Relaxed surfaces of KP4Al3Sn (P3m1)

Miller indices refer to the conventional cell with roughly a = 3.9 Å, c = 31.9 Å. A slab's termination, or an adsorbate's site, needn't be the most stable one. Unless it was free, the lattice is the bulk crystal's, which may come from another functional.

A (0001) slab (12 Al, 4 K, 16 P and 4 Sn atoms), relaxed in r2SCAN+rVV10 with the first 28 atoms held:
36
Lattice="3.8956 0 0 0 6.7474 0 0 0 47.4196" pbc="T T F"
K 0 0 14.242
K 1.948 3.374 14.242
P 1.948 1.125 16.463
P 0 4.498 16.463
Al 0 2.249 17.283
Al 1.948 5.623 17.283
P 0 2.249 19.676
P 1.948 5.623 19.676
Al 0 0 20.419
Al 1.948 3.374 20.419
P 0 0 22.818
P 1.948 3.374 22.818
Al 1.948 1.125 23.565
Al 0 4.498 23.565
P 1.948 1.125 25.963
P 0 4.498 25.963
Al 0 2.249 26.71
Al 1.948 5.623 26.71
P 0 2.249 29.108
P 1.948 5.623 29.108
Al 0 0 29.855
Al 1.948 3.374 29.855
P 0 0 32.255
P 1.948 3.374 32.255
Al 1.948 1.125 32.992
Al 0 4.498 32.992
P 1.948 1.125 35.372
P 0 4.498 35.372
K 1.948 1.052 8.066
P 1.948 3.421 10.002
P 0 6.721 10.116
Sn 0 2.294 11.282
Sn 1.948 5.596 11.377
Sn 1.948 5.635 36.601
Sn 0 2.233 36.656
K 0 4.545 39.384

A (0001) slab (6 Al, 2 K, 8 P and 2 Sn atoms), relaxed in r2SCAN+rVV10 with the first 12 atoms held:
18
Lattice="3.8956 0 0 -1.9478 3.3737 0 0 0 44.4071" pbc="T T F"
K 0 0 14.242
P 1.948 1.125 16.463
Al 0 2.249 17.283
P 0 2.249 19.676
Al 0 0 20.419
P 0 0 22.818
Al 1.948 1.125 23.565
P 1.948 1.125 25.963
Al 0 2.249 26.71
P 0 2.249 29.108
Al 0 0 29.855
P 0 0 32.255
K 1.948 1.125 7.739
P 0 0 9.903
Sn 0 2.249 11.22
Al 1.948 1.125 33.014
P 1.948 1.125 35.373
Sn 0 2.249 36.647

A (11-21) slab (36 Al, 12 K, 48 P and 12 Sn atoms), relaxed in r2SCAN+rVV10 with the first 40 atoms held:
108
Lattice="6.7474 0 0 3.3737 31.9191 0 0 0 27.0413" pbc="T T F"
P 7.872 20.73 11.408
Sn 5.623 21.983 11.485
K 7.872 24.99 11.668
P 3.374 27.149 11.8
Sn 5.623 28.456 11.88
K 3.374 31.441 12.063
P 4.498 1.738 12.198
Al 2.249 2.557 12.248
P 2.249 4.945 12.394
Al 6.747 5.687 12.44
P 6.747 8.081 12.586
Al 4.498 8.826 12.632
P 4.498 11.221 12.778
Al 2.249 11.965 12.824
P 2.249 14.36 12.97
Al 6.747 15.105 13.015
P 6.747 17.501 13.162
Al 4.498 18.236 13.207
P 4.498 20.612 13.352
Sn 8.997 21.864 13.429
K 4.498 24.871 13.613
P 6.747 27.03 13.745
Sn 8.997 28.337 13.824
K 6.747 31.322 14.007
P 1.125 1.619 14.142
Al 5.623 2.438 14.192
P 5.623 4.826 14.338
Al 3.374 5.568 14.384
P 3.374 7.963 14.53
Al 1.125 8.707 14.576
P 7.872 11.102 14.722
Al 5.623 11.847 14.768
P 5.623 14.241 14.914
Al 3.374 14.986 14.96
P 3.374 17.382 15.106
Al 7.872 18.117 15.151
P 7.872 20.493 15.296
Sn 5.623 21.746 15.373
K 7.872 24.752 15.557
P 3.374 26.911 15.689
K 7.246 26.694 6.682
K 0.325 0.634 7.42
P 3.366 27.271 7.716
P 4.478 2.074 8.273
P 2.332 5.352 8.389
Sn 4.983 29.039 8.387
P 6.823 8.428 8.573
P 4.583 11.556 8.762
Al 2.587 3.13 8.977
P 2.343 14.686 8.96
Al 7.034 6.172 9.067
P 6.872 17.822 9.145
Al 4.793 9.294 9.229
P 4.665 20.961 9.276
Al 2.551 12.421 9.422
K 4.527 25.015 9.503
Al 7.06 15.557 9.616
P 6.686 27.424 9.674
Al 4.861 18.719 9.823
Sn 2.482 22.124 9.777
Sn 9.068 28.492 9.802
K 6.85 31.535 9.982
P 1.108 1.851 10.242
Al 5.591 2.664 10.274
P 5.581 5.05 10.475
Al 3.343 5.851 10.467
Al 1.077 8.969 10.641
P 3.33 8.213 10.667
Al 5.581 12.102 10.83
P 7.829 11.335 10.855
P 5.586 14.47 11.045
Al 3.341 15.249 11.024
P 3.357 17.629 11.228
Al 7.844 18.368 11.221
Sn 5.637 28.21 15.84
P 4.476 1.487 16.1
K 3.446 31.17 16.081
Al 2.217 2.307 16.163
P 2.209 4.698 16.257
Al 6.717 5.484 16.364
P 6.706 7.854 16.45
Al 4.454 8.601 16.569
P 4.459 10.975 16.644
Al 2.21 11.732 16.763
P 2.215 14.107 16.835
Al 6.717 14.872 16.954
P 6.726 17.253 17.027
Al 4.469 17.989 17.145
P 4.512 20.347 17.27
Sn 8.514 28.284 17.274
Sn 9.003 21.624 17.388
Al 5.942 2.594 17.529
P 6.684 26.69 17.685
Al 3.663 5.634 17.796
Al 1.422 8.75 18.01
P 1.106 1.474 18.071
Al 5.928 11.875 18.201
K 4.143 24.978 18.269
P 5.708 4.736 18.366
Al 3.687 15.005 18.393
P 3.453 7.814 18.556
Al 8.216 18.147 18.57
K 6.961 31.598 18.618
P 1.213 10.938 18.748
P 5.72 14.065 18.934
Sn 5.955 21.642 18.956
P 3.49 17.191 19.132
P 8.027 20.29 19.412

A (11-23) slab (36 Al, 12 K, 48 P and 12 Sn atoms), relaxed in r2SCAN+rVV10 with the first 46 atoms held:
108
Lattice="6.7474 0 0 3.3737 32.391 0 0 0 28.7769" pbc="T T F"
P 2.249 13.916 11.977
Al 6.747 14.651 12.112
P 5.623 4.287 12.191
Al 3.374 5.018 12.325
P 3.374 26.753 12.351
P 6.747 17.011 12.545
Sn 5.623 28.041 12.588
Al 4.498 17.736 12.678
P 3.374 7.378 12.758
Al 1.125 8.112 12.893
P 4.498 20.077 13.107
K 3.374 30.982 13.127
P 1.125 10.471 13.326
Sn 2.249 21.312 13.334
P 4.498 0.776 13.528
Al 5.623 11.205 13.46
Al 2.249 1.583 13.676
P 5.623 13.565 13.893
K 4.498 24.275 13.877
Al 3.374 14.299 14.028
P 2.249 3.935 14.107
Al 6.747 4.667 14.241
P 6.747 26.402 14.267
P 3.374 16.66 14.461
Sn 8.997 27.69 14.503
Al 7.872 17.385 14.594
P 6.747 7.027 14.674
Al 4.498 7.761 14.809
P 7.872 19.726 15.023
K 6.747 30.631 15.043
P 4.498 10.12 15.241
Sn 5.623 20.96 15.249
P 1.125 0.424 15.443
Al 2.249 10.854 15.376
Al 5.623 1.231 15.591
P 2.249 13.213 15.809
K 7.872 23.923 15.793
Al 6.747 13.948 15.944
P 5.623 3.584 16.023
Al 3.374 4.316 16.157
P 3.374 26.05 16.183
P 6.747 16.308 16.376
Sn 5.623 27.339 16.419
Al 4.498 17.033 16.509
P 3.374 6.675 16.59
Al 1.125 7.409 16.725
P 1.078 1.97 7.812
P 5.688 5.181 8.262
Al 5.872 2.895 8.562
P 3.445 8.215 8.819
K 10.02 31.745 8.907
Al 3.651 5.916 9.03
P 1.212 11.289 9.382
K 4.158 25.897 9.383
Al 1.415 8.989 9.575
P 4.453 1.467 9.713
Al 2.21 2.29 9.834
P 5.755 14.375 9.978
Al 5.93 12.07 10.141
P 2.201 4.636 10.304
P 6.725 27.199 10.335
Al 6.706 5.415 10.378
P 3.529 17.481 10.536
Al 3.724 15.179 10.704
P 6.702 7.737 10.87
Al 4.451 8.494 10.932
P 8.034 20.569 11.018
Sn 8.669 28.496 11.142
K 6.657 31.34 11.09
Al 8.252 18.277 11.294
P 4.459 10.817 11.43
Al 2.213 11.584 11.497
P 1.096 1.111 11.61
Sn 5.825 21.641 11.608
Al 5.603 1.93 11.77
K 7.816 24.599 11.762
Al 2.606 1.276 17.028
P 4.527 19.362 16.986
P 1.098 9.752 17.128
Sn 2.266 20.603 17.183
K 3.486 30.319 17.15
Al 5.596 10.492 17.338
P 4.528 0.083 17.389
Al 7.094 4.318 17.651
P 5.595 12.841 17.698
Al 3.349 13.586 17.91
K 4.426 23.521 17.995
P 2.385 3.328 18.077
Al 4.845 7.385 18.232
P 6.75 25.729 18.226
P 3.357 15.941 18.269
Sn 8.965 27.087 18.355
Al 7.847 16.658 18.476
P 6.889 6.404 18.636
Al 2.569 10.453 18.782
P 7.902 18.985 18.897
P 4.608 9.468 19.221
Sn 5.651 20.229 19.202
Al 7.068 13.541 19.351
K 7.178 30.233 19.484
P 2.354 12.538 19.774
Sn 5.196 27.167 19.761
Al 4.845 16.637 19.914
P 3.351 25.572 20.122
P 6.869 15.622 20.349
K 7.675 23.629 20.563
Sn 2.611 20.076 20.707
P 4.66 18.651 21.031

A (0001) slab (18 Al, 6 K, 24 P and 6 Sn atoms), relaxed in r2SCAN+rVV10 with the first 42 atoms held:
54
Lattice="6.7474 0 0 3.3737 5.8434 0 0 0 47.4196" pbc="T T F"
K 0 0 14.242
K 3.374 1.948 14.242
K 6.747 3.896 14.242
P 4.498 0 16.463
P 1.125 1.948 16.463
P 4.498 3.896 16.463
Al 2.249 0 17.283
Al 5.623 1.948 17.283
Al 2.249 3.896 17.283
P 2.249 0 19.676
P 5.623 1.948 19.676
P 2.249 3.896 19.676
Al 0 0 20.419
Al 3.374 1.948 20.419
Al 6.747 3.896 20.419
P 0 0 22.818
P 3.374 1.948 22.818
P 6.747 3.896 22.818
Al 4.498 0 23.565
Al 1.125 1.948 23.565
Al 4.498 3.896 23.565
P 4.498 0 25.963
P 1.125 1.948 25.963
P 4.498 3.896 25.963
Al 2.249 0 26.71
Al 5.623 1.948 26.71
Al 2.249 3.896 26.71
P 2.249 0 29.108
P 5.623 1.948 29.108
P 2.249 3.896 29.108
Al 0 0 29.855
Al 3.374 1.948 29.855
Al 6.747 3.896 29.855
P 0 0 32.255
P 3.374 1.948 32.255
P 6.747 3.896 32.255
Al 4.498 0 32.992
Al 1.125 1.948 32.992
Al 4.498 3.896 32.992
P 4.498 0 35.372
P 1.125 1.948 35.372
P 4.498 3.896 35.372
K 4.498 0 7.969
K 1.125 1.948 7.969
P 3.394 1.983 9.987
P 6.707 3.896 9.987
P 3.394 5.808 9.987
Sn 2.261 0.021 11.283
Sn 5.635 1.927 11.283
Sn 8.973 3.896 11.283
Sn 2.262 0.022 36.63
Sn 5.635 1.926 36.63
Sn 8.971 3.896 36.63
K 4.498 3.896 39.211
